Relaxed point defects in ThHf2O6 (P-31m)

Each is one defect in a periodic cell, named by the atoms that it adds and removes. Nearby atoms may have rearranged, and its site needn't be the most stable one. Unless it was free, the lattice is the bulk crystal's, which may come from another functional.

O in place of one Hf atom (Hf15O49Th8, charge -6), loosely relaxed in r2SCAN:
72
Lattice="0 0 -9.8992 -5.4429 -9.4273 0 -10.8858 0 0" pbc="T T T"
Th -13.465 -4.689 -9.888
Th -10.877 -0.073 -9.878
Th -10.82 -9.333 -9.819
Th -8.177 -4.814 -9.641
O -6.193 -4.31 -8.998
O -9.381 -6.746 -8.796
O -14.294 -6.263 -8.673
O -6.418 -8.044 -8.639
O -3.638 -3.071 -8.576
O -14.417 -9.399 -8.507
O -11.885 -7.826 -8.469
O -11.531 -4.712 -8.537
O -9.123 -2.981 -8.483
O -11.838 -1.77 -8.546
O -6.368 -1.529 -8.496
O -3.508 -0.023 -8.518
Hf -13.764 -7.71 -7.464
Hf -5.438 -3.282 -7.537
Hf -2.737 -1.572 -7.468
Hf -7.933 -7.708 -7.417
Hf -10.852 -6.352 -7.443
O -7.773 -5.616 -7.404
Hf -8.111 -1.503 -7.367
Hf -10.837 -3.145 -7.295
O -7.16 -3.029 -6.362
O -4.482 -1.643 -6.375
O -1.913 -0.122 -6.381
O -12.734 -9.396 -6.301
O -9.858 -7.748 -6.305
O -12.632 -6.353 -6.336
O -10.097 -4.758 -6.279
O -12.667 -3.11 -6.323
O -9.924 -1.601 -6.308
O -4.679 -4.552 -6.207
O -15.159 -7.823 -6.109
O -7.089 -7.147 -5.616
Th -7.836 -5.062 -5.257
Th -5.57 -9.139 -5.03
Th -2.867 -4.768 -5.023
Th -5.387 -0.004 -5.041
O -9.102 -3.041 -3.651
O -14.391 -9.412 -3.56
O -8.873 -9.388 -3.624
O -11.828 -7.762 -3.634
O -9.061 -6.38 -3.578
O -11.73 -4.712 -3.628
O -3.681 -3.016 -3.595
O -6.348 -1.663 -3.614
O -0.954 -1.621 -3.614
O -14.559 -6.395 -3.494
O -6.133 -4.785 -3.524
O -6.262 -7.839 -3.251
Hf -10.851 -6.249 -2.554
Hf -10.827 -3.137 -2.611
Hf -8.154 -1.619 -2.559
Hf -13.559 -7.903 -2.467
Hf -2.696 -1.565 -2.507
Hf -8.135 -7.832 -2.432
Hf -5.45 -3.138 -2.436
Hf -5.373 -6.273 -2.283
O -9.937 -7.775 -1.461
O -12.554 -6.414 -1.389
O -10.124 -4.702 -1.426
O -4.511 -4.657 -1.371
O -7.21 -3.054 -1.44
O -12.584 -2.995 -1.419
O -9.895 -1.697 -1.423
O -4.468 -1.639 -1.386
O -7.307 -0.032 -1.388
O -15.243 -7.752 -1.256
O -7.192 -6.368 -1.281
O -1.993 -0.022 -1.321

O in place of one Hf atom (Hf15O49Th8, charge -1, atomic moments summing to 0.9 μB), loosely relaxed in r2SCAN:
72
Lattice="0 0 -9.8992 -5.4429 -9.4273 0 -10.8858 0 0" pbc="T T T"
Th -5.408 -0.004 -9.833
O -6.461 -7.273 -8.656
O -14.352 -6.435 -8.734
O -8.853 -9.332 -8.554
O -6.164 -4.996 -8.551
O -9.11 -3.118 -8.562
O -6.354 -1.785 -8.584
O -11.8 -1.645 -8.554
O -8.981 -0.06 -8.59
O -11.833 -7.829 -8.518
O -9.163 -6.366 -8.494
O -11.677 -4.723 -8.535
O -3.664 -3.017 -8.532
O -5.725 -6.233 -8.082
Hf -8.093 -1.609 -7.503
Hf -2.678 -1.501 -7.481
Hf -13.773 -7.828 -7.435
Hf -10.976 -6.319 -7.438
Hf -10.867 -3.16 -7.398
Hf -5.31 -3.203 -7.283
Hf -8.186 -7.722 -7.227
O -7.297 -9.364 -6.378
O -7.154 -3.106 -6.381
O -4.462 -1.609 -6.354
O -7.316 -0.057 -6.4
O -15.348 -8.008 -6.285
O -9.975 -7.797 -6.304
O -12.699 -6.429 -6.324
O -10.171 -4.744 -6.299
O -1.735 -2.974 -6.339
O -9.834 -1.745 -6.335
O -4.481 -4.569 -6.191
O -7.446 -6.319 -6.12
Th -13.598 -4.718 -4.962
Th -10.827 -0.02 -4.972
Th -5.528 -0.022 -4.951
Th -8.198 -4.67 -4.942
O -11.87 -7.768 -3.588
O -6.412 -7.789 -3.568
O -14.576 -6.397 -3.551
O -9.144 -6.382 -3.563
O -11.662 -4.712 -3.576
O -6.25 -4.719 -3.554
O -6.429 -1.709 -3.562
O -1.004 -1.684 -3.584
O -8.909 -0.017 -3.558
O -3.558 -0.005 -3.589
O -3.711 -3.059 -3.54
O -9.163 -2.998 -3.544
Hf -8.177 -7.868 -2.505
Hf -10.903 -6.309 -2.494
Hf -5.463 -6.3 -2.509
Hf -10.931 -3.128 -2.501
Hf -2.755 -1.571 -2.478
Hf -13.616 -7.864 -2.444
Hf -5.454 -3.175 -2.432
Hf -8.153 -1.578 -2.431
O -9.926 -7.752 -1.36
O -4.515 -7.81 -1.38
O -12.64 -6.389 -1.384
O -7.238 -6.383 -1.388
O -10.15 -4.714 -1.362
O -1.767 -3.019 -1.364
O -4.498 -1.669 -1.351
O -1.922 0 -1.365
O -4.69 -4.745 -1.334
O -7.247 -3.104 -1.342
O -9.949 -1.651 -1.342
O -7.351 -0.009 -1.338
Th -8.319 -4.788 -0.067
Th -13.609 -4.722 -0.001
Th -10.857 -0.037 -0.042

O in place of one Hf atom (Hf15O49Th8, charge -3, atomic moments summing to 0.9 μB), loosely relaxed in r2SCAN:
72
Lattice="0 0 -9.8992 -5.4429 -9.4273 0 -10.8858 0 0" pbc="T T T"
Th -10.883 -9.417 -9.856
Th -13.587 -4.749 -9.877
Th -8.139 -4.717 -9.888
Th -10.848 -0.007 -9.896
O -6.436 -7.98 -8.688
O -14.336 -6.358 -8.679
O -6.326 -4.502 -8.743
O -9.114 -6.452 -8.574
O -9.089 -3.009 -8.553
O -11.83 -1.718 -8.551
O -14.373 -9.413 -8.538
O -11.801 -7.812 -8.509
O -11.597 -4.745 -8.537
O -3.67 -3.071 -8.55
O -6.344 -1.617 -8.525
O -3.492 -0.013 -8.544
Hf -8.006 -7.906 -7.559
Hf -10.832 -3.156 -7.456
Hf -13.771 -7.748 -7.42
Hf -10.858 -6.363 -7.427
Hf -5.42 -3.346 -7.444
Hf -2.728 -1.618 -7.427
Hf -8.078 -1.522 -7.444
O -7.225 -5.901 -6.833
O -4.47 -1.648 -6.358
O -1.902 -0.057 -6.363
O -12.754 -9.413 -6.334
O -9.849 -7.781 -6.334
O -12.613 -6.393 -6.32
O -10.023 -4.738 -6.332
O -12.594 -3.055 -6.338
O -7.166 -3.019 -6.312
O -9.855 -1.717 -6.32
O -15.28 -7.94 -6.182
O -4.522 -4.563 -6.192
O -7.243 -6.754 -5.764
Th -2.733 -4.719 -4.999
Th -10.852 -0.008 -5.006
Th -5.417 -0.011 -5.046
Th -8.184 -4.567 -4.918
O -8.943 -9.413 -3.607
O -11.818 -7.758 -3.612
O -14.554 -6.377 -3.582
O -9.083 -6.34 -3.581
O -11.628 -4.701 -3.604
O -6.254 -4.708 -3.581
O -9.139 -2.989 -3.598
O -3.683 -3.019 -3.585
O -11.85 -1.678 -3.579
O -6.404 -1.674 -3.604
O -8.926 -0.002 -3.575
O -6.367 -7.796 -3.549
Hf -8.143 -7.853 -2.488
Hf -13.581 -7.842 -2.51
Hf -10.856 -6.28 -2.509
Hf -5.426 -6.289 -2.48
Hf -10.9 -3.136 -2.463
Hf -5.427 -3.136 -2.484
Hf -2.72 -1.555 -2.491
Hf -8.138 -1.545 -2.464
O -12.801 -9.414 -1.37
O -7.381 -9.426 -1.386
O -9.904 -7.753 -1.393
O -15.328 -7.749 -1.401
O -12.6 -6.392 -1.411
O -7.179 -6.389 -1.392
O -10.095 -4.707 -1.392
O -4.623 -4.709 -1.417
O -7.194 -3.035 -1.404
O -1.748 -3.019 -1.384
O -9.889 -1.693 -1.376
O -4.481 -1.659 -1.382

O in place of one Hf atom (Hf15O49Th8, charge -5, atomic moments summing to 0.9 μB), loosely relaxed in r2SCAN:
72
Lattice="0 0 -9.8992 -5.4429 -9.4273 0 -10.8858 0 0" pbc="T T T"
Th -13.511 -4.686 -9.878
Th -10.838 -0.078 -9.874
Th -8.123 -4.672 -9.776
Th -5.423 0 -9.823
O -6.173 -4.388 -8.911
O -9.337 -6.652 -8.815
O -14.269 -6.302 -8.686
O -6.411 -8.056 -8.65
O -3.649 -3.037 -8.566
O -14.366 -9.425 -8.513
O -8.98 -9.418 -8.504
O -11.815 -7.822 -8.475
O -11.562 -4.696 -8.519
O -9.136 -2.966 -8.49
O -11.849 -1.737 -8.53
O -6.384 -1.592 -8.485
Hf -13.726 -7.738 -7.472
O -8.014 -5.643 -7.548
Hf -5.418 -3.303 -7.486
Hf -7.923 -7.736 -7.433
Hf -10.861 -6.32 -7.415
Hf -2.751 -1.549 -7.449
Hf -10.857 -3.122 -7.315
Hf -8.107 -1.528 -7.338
O -7.184 -3.111 -6.351
O -4.495 -1.632 -6.358
O -12.707 -9.416 -6.301
O -9.839 -7.705 -6.308
O -12.606 -6.379 -6.331
O -1.782 -3.069 -6.315
O -9.922 -1.6 -6.292
O -1.936 -0.078 -6.345
O -10.141 -4.722 -6.234
O -4.588 -4.549 -6.198
O -15.143 -7.865 -6.142
O -7.065 -6.974 -5.737
Th -7.971 -5.028 -5.161
Th -10.805 -9.396 -5.031
Th -5.536 -9.153 -5.03
Th -2.803 -4.769 -5.008
O -9.063 -3.098 -3.651
O -14.398 -9.422 -3.576
O -8.883 -9.395 -3.587
O -11.828 -7.765 -3.608
O -9.083 -6.412 -3.551
O -11.695 -4.735 -3.607
O -3.654 -3.024 -3.598
O -6.338 -1.654 -3.629
O -11.814 -1.634 -3.612
O -14.573 -6.408 -3.523
O -6.185 -4.763 -3.539
O -6.327 -7.81 -3.322
Hf -10.82 -3.151 -2.601
Hf -8.138 -1.606 -2.585
Hf -13.579 -7.895 -2.47
Hf -10.866 -6.274 -2.496
Hf -5.417 -3.134 -2.484
Hf -2.67 -1.573 -2.505
Hf -8.142 -7.853 -2.379
Hf -5.395 -6.276 -2.336
O -9.943 -7.784 -1.384
O -12.591 -6.408 -1.384
O -10.102 -4.708 -1.41
O -4.542 -4.668 -1.395
O -12.567 -3.016 -1.417
O -7.172 -3.025 -1.429
O -9.863 -1.725 -1.433
O -4.447 -1.663 -1.387
O -7.332 -0.038 -1.395
O -15.284 -7.767 -1.296
O -7.193 -6.357 -1.292
O -1.952 -0.036 -1.319

O in place of one Hf atom (Hf15O49Th8, charge +1, atomic moments summing to 0.8 μB), loosely relaxed in r2SCAN:
72
Lattice="0 0 -9.8992 -5.4429 -9.4273 0 -10.8858 0 0" pbc="T T T"
Th -5.424 -0.011 -9.846
O -14.367 -6.576 -8.811
O -6.417 -7.273 -8.662
O -8.882 -9.34 -8.558
O -6.125 -5.04 -8.578
O -3.658 -3.023 -8.554
O -6.365 -1.785 -8.568
O -11.813 -1.659 -8.558
O -11.909 -7.773 -8.539
O -9.174 -6.365 -8.509
O -11.698 -4.704 -8.528
O -9.129 -3.103 -8.547
O -8.995 -0.074 -8.51
O -5.679 -6.25 -8.151
Hf -8.1 -1.664 -7.475
Hf -2.679 -1.502 -7.484
Hf -10.972 -6.286 -7.441
Hf -10.887 -3.148 -7.37
Hf -13.682 -7.917 -7.334
Hf -8.214 -7.737 -7.258
Hf -5.3 -3.197 -7.295
O -7.298 -9.363 -6.392
O -7.15 -3.149 -6.392
O -7.326 -0.066 -6.363
O -15.347 -7.928 -6.254
O -9.992 -7.802 -6.336
O -12.684 -6.441 -6.3
O -10.178 -4.738 -6.296
O -4.465 -4.61 -6.254
O -1.749 -2.963 -6.321
O -9.847 -1.735 -6.304
O -4.457 -1.64 -6.346
O -7.444 -6.346 -6.139
Th -10.861 -0.029 -4.954
Th -8.189 -4.708 -4.936
Th -2.72 -4.709 -4.95
Th -5.482 -0.017 -4.925
O -8.979 -9.416 -3.586
O -11.876 -7.779 -3.571
O -6.422 -7.771 -3.581
O -3.696 -6.396 -3.552
O -11.673 -4.712 -3.575
O -6.235 -4.709 -3.552
O -9.151 -3.009 -3.56
O -6.415 -1.69 -3.562
O -0.994 -1.666 -3.594
O -8.936 -0.017 -3.565
O -9.157 -6.384 -3.548
O -3.7 -3.038 -3.538
Hf -13.629 -7.865 -2.45
Hf -8.188 -7.846 -2.466
Hf -10.922 -6.31 -2.491
Hf -5.455 -6.281 -2.494
Hf -10.909 -3.131 -2.53
Hf -2.752 -1.547 -2.478
Hf -5.447 -3.16 -2.433
Hf -8.148 -1.576 -2.447
O -7.349 -9.41 -1.364
O -4.534 -7.82 -1.391
O -12.671 -6.372 -1.375
O -7.236 -6.361 -1.375
O -10.179 -4.71 -1.359
O -1.741 -2.982 -1.363
O -9.932 -1.67 -1.352
O -4.491 -1.654 -1.352
O -9.936 -7.751 -1.343
O -4.663 -4.731 -1.331
O -7.239 -3.09 -1.348
O -7.376 -0.008 -1.325
Th -8.342 -4.752 -0.079
Th -13.549 -4.621 -0.056
Th -10.845 -0.082 -0.055

Th in place of one O atom (Hf16O47Th9, charge +2), loosely relaxed in r2SCAN:
72
Lattice="0 0 -9.8992 -5.4429 -9.4273 0 -10.8858 0 0" pbc="T T T"
Th -8.187 -4.774 -9.892
Th -2.669 -4.462 -9.88
Th -13.721 -7.967 -9.775
O -9.109 -3.039 -8.563
O -11.931 -1.88 -8.557
O -3.265 -0.051 -8.567
O -6.308 -7.798 -8.51
O -9.089 -6.459 -8.535
O -11.654 -4.784 -8.54
O -6.238 -4.733 -8.534
O -3.724 -2.968 -8.543
O -6.369 -1.583 -8.544
O -11.842 -7.849 -8.419
O -14.453 -6.334 -8.301
Hf -8.19 -1.529 -7.492
Hf -8.1 -7.863 -7.378
Hf -10.842 -6.352 -7.415
Hf -5.434 -6.266 -7.397
Hf -10.824 -3.221 -7.423
Hf -5.496 -3.139 -7.442
Hf -2.694 -1.625 -7.316
Hf -13.594 -7.816 -6.787
O -9.991 -4.755 -6.354
O -7.216 -2.999 -6.357
O -9.931 -1.653 -6.402
O -9.885 -7.865 -6.35
O -7.186 -6.381 -6.306
O -4.677 -4.673 -6.31
O -12.574 -3.062 -6.275
O -4.454 -1.729 -6.298
O -1.915 -0.04 -6.279
O -12.486 -6.26 -6.164
O -7.396 -0.1 -6.16
O -4.566 -7.724 -6.129
Th -8.128 -4.67 -4.959
Th -2.751 -4.631 -4.94
Th -10.926 -0.089 -4.934
Th -5.403 -0.113 -4.943
O -11.795 -7.747 -3.72
O -3.736 -6.376 -3.674
O -6.437 -7.821 -3.571
O -9.162 -6.331 -3.605
O -6.247 -4.772 -3.554
O -9.12 -3.037 -3.562
O -3.751 -3.041 -3.602
O -0.999 -1.708 -3.599
O -8.945 -0.093 -3.648
O -3.517 -0.01 -3.643
O -11.743 -4.676 -3.543
O -6.399 -1.738 -3.538
Hf -13.585 -7.87 -2.837
Hf -8.224 -7.807 -2.559
Hf -2.765 -1.593 -2.584
Hf -5.46 -6.35 -2.469
Hf -10.922 -6.266 -2.497
Hf -10.856 -3.143 -2.478
Hf -5.482 -3.231 -2.44
Hf -8.145 -1.591 -2.422
O -15.434 -7.905 -1.451
O -12.726 -6.419 -1.466
O -12.673 -9.408 -1.441
O -9.979 -7.757 -1.403
O -7.223 -6.425 -1.382
O -4.598 -4.796 -1.354
O -10.125 -4.721 -1.363
O -9.954 -1.625 -1.38
O -2.218 -0.001 -1.365
O -7.22 -3.095 -1.337
O -1.711 -2.895 -1.331
O -4.43 -1.811 -1.342
Th -0.439 -0.231 -0.052
Th -5.096 -0.125 -0.005

Th in place of one O atom (Hf16O47Th9, charge +4), loosely relaxed in r2SCAN:
72
Lattice="0 0 -9.8992 -5.4429 -9.4273 0 -10.8858 0 0" pbc="T T T"
Th -8.161 -4.76 -9.889
Th -4.971 -0.165 -9.896
Th -13.71 -8.099 -9.807
O -9.115 -6.476 -8.565
O -6.187 -4.736 -8.559
O -3.709 -2.906 -8.575
O -3.141 -0.047 -8.595
O -11.908 -7.873 -8.467
O -6.303 -7.809 -8.514
O -11.703 -4.766 -8.539
O -9.083 -3.029 -8.543
O -11.903 -1.858 -8.531
O -6.374 -1.561 -8.536
O -14.433 -6.481 -8.4
Hf -10.866 -6.348 -7.463
Hf -5.46 -3.138 -7.464
Hf -8.103 -7.833 -7.367
Hf -5.415 -6.272 -7.42
Hf -10.812 -3.225 -7.422
Hf -8.154 -1.595 -7.398
Hf -2.672 -1.615 -7.273
Hf -13.602 -7.866 -6.752
O -9.913 -7.875 -6.4
O -10.016 -4.789 -6.37
O -4.583 -4.685 -6.39
O -9.913 -1.69 -6.358
O -7.166 -6.355 -6.329
O -12.546 -3.037 -6.252
O -7.17 -3.029 -6.333
O -4.445 -1.722 -6.305
O -1.939 -0.012 -6.252
O -12.513 -6.307 -6.192
O -4.55 -7.72 -6.123
O -7.381 -0.104 -6.107
Th -8.163 -4.686 -4.948
Th -2.716 -4.62 -4.947
Th -5.37 -0.101 -4.941
Th -0.068 -0.104 -4.931
O -8.934 -9.422 -3.658
O -11.804 -7.696 -3.719
O -3.743 -6.367 -3.706
O -8.934 -0.07 -3.702
O -9.192 -6.315 -3.56
O -6.271 -4.792 -3.559
O -3.762 -3.041 -3.628
O -0.999 -1.708 -3.576
O -6.428 -7.848 -3.526
O -9.149 -3.032 -3.547
O -6.404 -1.717 -3.548
O -11.786 -4.659 -3.448
Hf -13.598 -7.853 -2.945
Hf -8.235 -7.794 -2.554
Hf -2.784 -1.6 -2.624
Hf -5.464 -6.339 -2.464
Hf -5.504 -3.23 -2.474
Hf -8.158 -1.593 -2.458
Hf -10.933 -6.251 -2.429
Hf -10.856 -3.116 -2.424
O -12.73 -9.366 -1.481
O -15.32 -7.875 -1.472
O -10.001 -7.776 -1.392
O -12.779 -6.468 -1.379
O -7.199 -6.457 -1.354
O -4.596 -4.78 -1.373
O -7.236 -3.081 -1.359
O -4.444 -1.832 -1.362
O -10.152 -4.709 -1.307
O -1.705 -2.807 -1.277
O -9.943 -1.548 -1.346
O -2.335 -0.011 -1.331
Th -2.689 -4.408 -0.015
Th -0.592 -0.223 -0.035

Th in place of one O atom (Hf16O47Th9, charge +6), loosely relaxed in r2SCAN:
72
Lattice="0 0 -9.8992 -5.4429 -9.4273 0 -10.8858 0 0" pbc="T T T"
Th -13.819 -8.208 -9.79
O -9.093 -6.539 -8.598
O -6.213 -4.769 -8.585
O -3.637 -2.989 -8.586
O -3.083 -0.122 -8.633
O -6.23 -7.932 -8.531
O -11.642 -4.758 -8.515
O -9.031 -3.01 -8.503
O -11.873 -1.891 -8.499
O -6.388 -1.572 -8.507
O -12.051 -7.793 -8.398
O -14.411 -6.506 -8.427
Hf -10.756 -6.309 -7.469
Hf -5.433 -6.32 -7.468
Hf -5.37 -3.206 -7.546
Hf -8.076 -7.907 -7.387
Hf -10.779 -3.204 -7.379
Hf -8.014 -1.746 -7.251
Hf -2.646 -1.66 -7.241
Hf -13.461 -7.593 -6.777
O -9.914 -7.929 -6.459
O -9.927 -4.789 -6.375
O -4.574 -4.742 -6.432
O -9.881 -1.59 -6.42
O -12.869 -9.422 -6.314
O -7.146 -6.43 -6.349
O -7.079 -3.094 -6.264
O -4.438 -1.772 -6.327
O -15.355 -7.754 -6.248
O -12.504 -3.052 -6.204
O -1.939 -0.047 -6.24
O -12.409 -6.192 -6.053
Th -5.405 -0.128 -4.981
Th -8.113 -4.76 -4.901
Th -2.798 -4.559 -4.888
Th -0.037 -0.035 -4.949
O -8.988 -9.362 -3.701
O -11.809 -7.715 -3.715
O -3.763 -6.417 -3.74
O -8.906 -0.093 -3.734
O -6.226 -4.786 -3.551
O -3.817 -2.959 -3.643
O -1.009 -1.64 -3.573
O -6.452 -7.819 -3.512
O -9.268 -6.265 -3.544
O -9.18 -3.059 -3.547
O -6.419 -1.711 -3.547
O -11.985 -4.63 -3.272
Hf -13.604 -7.877 -2.947
Hf -2.824 -1.531 -2.682
Hf -8.271 -7.74 -2.576
Hf -8.173 -1.614 -2.477
Hf -5.455 -6.33 -2.437
Hf -10.989 -6.245 -2.41
Hf -5.509 -3.214 -2.431
Hf -10.886 -3.079 -2.429
O -15.297 -7.884 -1.471
O -12.78 -9.377 -1.437
O -10.036 -7.719 -1.372
O -7.216 -6.421 -1.368
O -4.525 -4.765 -1.39
O -7.253 -3.089 -1.361
O -4.466 -1.795 -1.359
O -7.951 -9.376 -1.344
O -12.838 -6.621 -1.271
O -10.245 -4.684 -1.28
O -9.941 -1.541 -1.322
O -1.696 -2.611 -1.222
Th -2.573 -4.425 -0.075
Th -0.779 -0.355 -0.116
Th -8.202 -4.742 -0.008
Th -4.944 -0.116 -0.031

Th in place of one O atom (Hf16O47Th9, charge -2), loosely relaxed in r2SCAN:
72
Lattice="0 0 -9.8992 -5.4429 -9.4273 0 -10.8858 0 0" pbc="T T T"
Th -8.176 -4.797 -9.867
Th -2.736 -4.631 -9.867
Th -13.741 -9.426 -9.814
Th -5.968 -9.423 -9.791
O -11.942 -7.892 -8.615
O -6.494 -1.529 -8.616
O -8.622 -9.424 -8.533
O -6.459 -7.599 -8.471
O -9.153 -6.504 -8.524
O -11.7 -4.807 -8.538
O -6.257 -4.62 -8.539
O -9.113 -3.245 -8.45
O -3.713 -2.916 -8.527
O -11.899 -1.821 -8.471
O -3.669 -6.177 -8.449
Hf -10.963 -6.44 -7.475
Hf -5.521 -2.987 -7.476
Hf -13.715 -7.942 -7.401
Hf -5.415 -6.145 -7.387
Hf -10.86 -3.28 -7.391
Hf -8.272 -1.483 -7.407
Hf -8.137 -7.815 -7.265
Hf -2.696 -1.609 -7.268
O -9.967 -7.884 -6.335
O -12.619 -6.434 -6.301
O -7.223 -6.289 -6.262
O -10.118 -4.871 -6.316
O -4.678 -4.555 -6.312
O -12.668 -3.137 -6.265
O -7.18 -2.997 -6.306
O -4.523 -1.545 -6.333
O -7.265 -9.426 -6.245
O -4.51 -7.56 -6.199
O -9.949 -1.874 -6.198
O -7.509 -0.001 -6.1
Th -13.602 -4.857 -4.964
Th -8.162 -4.568 -4.964
Th -10.709 -0.004 -5.005
Th -5.62 -0.001 -4.87
O -11.83 -7.494 -3.713
O -6.389 -1.935 -3.715
O -14.305 -9.426 -3.556
O -14.589 -6.441 -3.556
O -9.113 -6.283 -3.627
O -3.673 -3.145 -3.628
O -9.151 -2.981 -3.56
O -3.612 -0.002 -3.635
O -6.369 -7.901 -3.526
O -6.254 -4.897 -3.543
O -11.695 -4.53 -3.543
O -0.927 -1.526 -3.525
Hf -8.213 -7.809 -2.619
Hf -2.772 -1.622 -2.619
Hf -13.486 -7.847 -2.481
Hf -10.899 -6.117 -2.526
Hf -5.459 -3.311 -2.524
Hf -8.045 -1.579 -2.484
Hf -5.387 -6.457 -2.377
Hf -10.83 -2.97 -2.375
O -6.669 -0.003 -1.87
O -9.897 -7.578 -1.418
O -12.632 -6.279 -1.39
O -7.191 -3.146 -1.387
O -1.761 -2.925 -1.351
O -4.453 -1.852 -1.417
O -7.202 -6.511 -1.348
O -4.631 -4.823 -1.347
O -10.072 -4.605 -1.347
O -2.351 -0.002 -1.331
O -15.319 -7.888 -1.232
O -9.875 -1.538 -1.234
Th -4.979 -0.001 -0.167

Th in place of one O atom (Hf16O47Th9, charge -4), loosely relaxed in r2SCAN:
72
Lattice="0 0 -9.8992 -5.4429 -9.4273 0 -10.8858 0 0" pbc="T T T"
Th -8.178 -4.788 -9.888
Th -2.731 -4.639 -9.889
Th -8.254 -0.002 -9.879
Th -5.929 -9.426 -9.78
O -11.941 -7.893 -8.615
O -6.492 -1.531 -8.615
O -6.458 -7.592 -8.471
O -9.155 -6.511 -8.521
O -11.696 -4.813 -8.533
O -6.256 -4.613 -8.536
O -3.715 -2.91 -8.523
O -11.896 -1.832 -8.468
O -3.166 0.001 -8.526
O -3.665 -6.156 -8.447
O -9.113 -3.26 -8.446
Hf -10.972 -6.454 -7.471
Hf -5.53 -2.977 -7.469
Hf -13.727 -7.952 -7.405
Hf -5.411 -6.138 -7.39
Hf -10.855 -3.29 -7.388
Hf -8.28 -1.471 -7.413
Hf -8.136 -7.81 -7.263
Hf -2.696 -1.616 -7.264
O -9.959 -7.882 -6.329
O -12.615 -6.427 -6.29
O -7.223 -6.284 -6.263
O -10.114 -4.878 -6.313
O -4.679 -4.552 -6.307
O -12.669 -3.144 -6.264
O -7.177 -3 -6.291
O -4.515 -1.548 -6.325
O -12.877 -9.426 -6.151
O -4.51 -7.54 -6.197
O -9.944 -1.894 -6.193
O -1.828 0 -6.249
Th -10.699 -0.003 -5.009
Th -13.617 -4.875 -4.941
Th -8.175 -4.552 -4.943
Th -11.083 -9.425 -4.839
O -11.827 -7.517 -3.687
O -6.38 -1.902 -3.685
O -8.831 0 -3.738
O -6.397 -7.875 -3.559
O -9.119 -6.278 -3.619
O -6.246 -4.883 -3.57
O -11.69 -4.539 -3.566
O -3.681 -3.15 -3.619
O -0.954 -1.551 -3.557
O -3.613 -0.001 -3.621
O -14.582 -6.429 -3.537
O -9.141 -2.997 -3.539
Hf -8.216 -7.801 -2.614
Hf -2.776 -1.63 -2.616
Hf -10.941 -6.128 -2.507
Hf -5.504 -3.299 -2.503
Hf -13.525 -7.962 -2.429
Hf -5.38 -6.454 -2.404
Hf -10.822 -2.97 -2.405
Hf -8.082 -1.469 -2.43
O -12.026 -9.425 -1.829
O -9.888 -7.561 -1.402
O -7.198 -6.509 -1.354
O -12.645 -6.209 -1.392
O -7.201 -3.218 -1.376
O -1.757 -2.923 -1.357
O -4.442 -1.868 -1.401
O -4.64 -4.826 -1.345
O -10.09 -4.601 -1.34
O -2.319 -0.002 -1.337
O -15.361 -7.894 -1.247
O -9.918 -1.53 -1.249
Th -4.982 -0.002 -0.147

Th in place of one O atom (Hf16O47Th9, charge +3, atomic moments summing to 0.6 μB), loosely relaxed in r2SCAN:
72
Lattice="0 0 -9.8992 -5.4429 -9.4273 0 -10.8858 0 0" pbc="T T T"
Th -8.184 -4.759 -9.889
Th -2.664 -4.416 -9.897
Th -13.731 -8.062 -9.756
O -9.098 -6.461 -8.551
O -9.101 -3.029 -8.551
O -3.726 -2.952 -8.558
O -11.937 -1.894 -8.556
O -3.23 -0.051 -8.576
O -6.306 -7.809 -8.516
O -11.673 -4.775 -8.543
O -6.22 -4.737 -8.549
O -6.382 -1.567 -8.54
O -11.858 -7.862 -8.433
O -14.436 -6.399 -8.364
Hf -5.489 -3.142 -7.454
Hf -8.101 -7.849 -7.384
Hf -10.852 -6.349 -7.435
Hf -5.421 -6.276 -7.422
Hf -10.821 -3.221 -7.419
Hf -8.179 -1.557 -7.437
Hf -2.689 -1.623 -7.302
Hf -13.579 -7.849 -6.739
O -9.89 -7.86 -6.366
O -9.997 -4.766 -6.361
O -4.642 -4.681 -6.352
O -9.937 -1.656 -6.384
O -7.168 -6.376 -6.322
O -12.565 -3.05 -6.265
O -7.202 -3.014 -6.344
O -4.453 -1.735 -6.303
O -1.931 -0.03 -6.274
O -12.492 -6.26 -6.179
O -4.555 -7.722 -6.133
O -7.378 -0.112 -6.112
Th -8.136 -4.693 -4.957
Th -2.743 -4.619 -4.951
Th -5.37 -0.11 -4.944
Th -0.067 -0.081 -4.937
O -8.937 -9.421 -3.653
O -11.803 -7.73 -3.71
O -3.74 -6.373 -3.688
O -8.945 -0.081 -3.67
O -6.432 -7.815 -3.552
O -9.184 -6.322 -3.577
O -6.248 -4.774 -3.554
O -9.124 -3.045 -3.562
O -3.757 -3.029 -3.619
O -0.998 -1.71 -3.601
O -11.775 -4.682 -3.496
O -6.394 -1.714 -3.533
Hf -13.596 -7.861 -2.909
Hf -2.769 -1.587 -2.605
Hf -8.224 -7.796 -2.549
Hf -10.929 -6.263 -2.456
Hf -5.46 -6.336 -2.455
Hf -5.485 -3.223 -2.453
Hf -10.856 -3.137 -2.474
Hf -8.152 -1.598 -2.442
O -15.369 -7.889 -1.466
O -12.722 -9.386 -1.438
O -9.987 -7.768 -1.395
O -12.764 -6.471 -1.408
O -7.211 -6.426 -1.367
O -4.582 -4.78 -1.363
O -9.948 -1.609 -1.38
O -2.258 0.001 -1.358
O -10.155 -4.716 -1.335
O -7.222 -3.082 -1.345
O -1.705 -2.856 -1.319
O -4.427 -1.815 -1.348
Th -0.491 -0.244 -0.051
Th -5.044 -0.14 0
